Relaxed surfaces of Sc5Te5Sb (Cm)

Miller indices refer to the conventional cell with roughly a = 21.4 Å, b = 4.1 Å, c = 6.8 Å, beta = 90.3°. A slab's termination, or an adsorbate's site, needn't be the most stable one. Unless it was free, the lattice is the bulk crystal's, which may come from another functional.

A (100) slab (2 Sb, 10 Sc and 10 Te atoms), relaxed in r2SCAN with the first 10 atoms held:
22
Lattice="6.8145 0 0 0 8.3277 0 0 0 25.7227" pbc="T T F"
Te 4.894 2.082 11.051
Te 4.894 6.246 11.051
Sb 1.488 0 12.227
Sb 1.488 4.164 12.227
Sc 3.165 2.082 13.482
Sc 6.638 2.082 13.462
Sc 3.165 6.246 13.482
Sc 6.638 6.246 13.462
Te 4.915 0 14.683
Te 4.915 4.164 14.683
Te 4.898 8.314 7.521
Te 1.491 6.173 8.55
Te 1.488 2.15 8.552
Sc 3.187 0.001 9.657
Sc 6.611 8.324 9.659
Sc 3.089 4.16 9.918
Sc 6.705 4.164 9.919
Te 1.267 2.083 15.875
Te 1.616 6.244 16.101
Sc 3.133 0.283 16.814
Sc 3.132 3.881 16.827
Te 4.195 2.085 18.61

A (310) slab (3 Sb, 15 Sc and 15 Te atoms), relaxed in r2SCAN with the first 11 atoms held:
33
Lattice="6.8145 0 0 -0.1429 12.4957 0 0 0 24.5182" pbc="T T F"
Te 5.037 0.012 11.056
Te 5.058 4.197 11.068
Te 4.903 8.347 11.06
Sc 3.161 10.389 12.238
Sc 6.617 10.409 12.249
Sc 3.308 2.117 12.272
Sc 6.781 2.099 12.261
Sc 3.275 6.248 12.252
Te 1.469 8.288 13.429
Sb 1.488 12.485 13.447
Te 1.627 4.18 13.462
Te 4.765 10.533 7.328
Te 5.046 2.094 7.402
Te 4.937 6.151 7.354
Sc 3.384 0.016 8.719
Sc 3.402 4.163 8.744
Sc 6.63 4.213 8.718
Sc 3.513 8.295 8.662
Sc 6.482 12.465 8.692
Te 1.65 6.278 9.722
Te 1.487 10.355 9.729
Sb 1.587 2.088 9.75
Te 4.94 10.407 14.739
Te 5.042 2.122 14.765
Te 4.879 6.251 14.779
Sc 0.094 0.049 15.837
Sc 3.046 4.196 15.844
Sc -0.058 8.278 15.845
Sc 3.086 8.339 15.811
Sc 3.099 12.481 15.804
Sb 1.48 10.401 17.053
Te 1.772 1.999 17.192
Te 1.593 6.305 17.157
